Relaxed crystal structures

ZnS (R3m), relaxed in r2SCAN:
{"group": "R3m", "cell": {"a": 3.807, "c": 46.807}, "sites": [["Zn", "3a", 0, 0, 0], ["Zn", "3a", 0, 0, 0.1334], ["Zn", "3a", 0, 0, 0.2667], ["Zn", "3a", 0, 0, 0.4], ["Zn", "3a", 0, 0, 0.5335], ["S", "3a", 0, 0, 0.0499], ["S", "3a", 0, 0, 0.1834], ["S", "3a", 0, 0, 0.3166], ["S", "3a", 0, 0, 0.45], ["S", "3a", 0, 0, 0.5834]]}

Sn4GeTe4Se (R3m), relaxed in r2SCAN:
{"group": "R3m", "cell": {"a": 4.376, "c": 55.909}, "sites": [["Sn", "3a", 0, 0, 0], ["Sn", "3a", 0, 0, 0.1935], ["Sn", "3a", 0, 0, 0.4032], ["Sn", "3a", 0, 0, 0.5968], ["Ge", "3a", 0, 0, 0.8019], ["Te", "3a", 0, 0, 0.1098], ["Te", "3a", 0, 0, 0.3035], ["Te", "3a", 0, 0, 0.7067], ["Te", "3a", 0, 0, 0.9004], ["Se", "3a", 0, 0, 0.5023]]}

Hg5Te4Se (R3m), relaxed in r2SCAN:
{"group": "R3m", "cell": {"a": 4.596, "c": 56.214}, "sites": [["Hg", "3a", 0, 0, 0], ["Hg", "3a", 0, 0, 0.1969], ["Hg", "3a", 0, 0, 0.3944], ["Hg", "3a", 0, 0, 0.5984], ["Hg", "3a", 0, 0, 0.7954], ["Te", "3a", 0, 0, 0.1465], ["Te", "3a", 0, 0, 0.5479], ["Te", "3a", 0, 0, 0.7451], ["Te", "3a", 0, 0, 0.9492], ["Se", "3a", 0, 0, 0.3467]]}
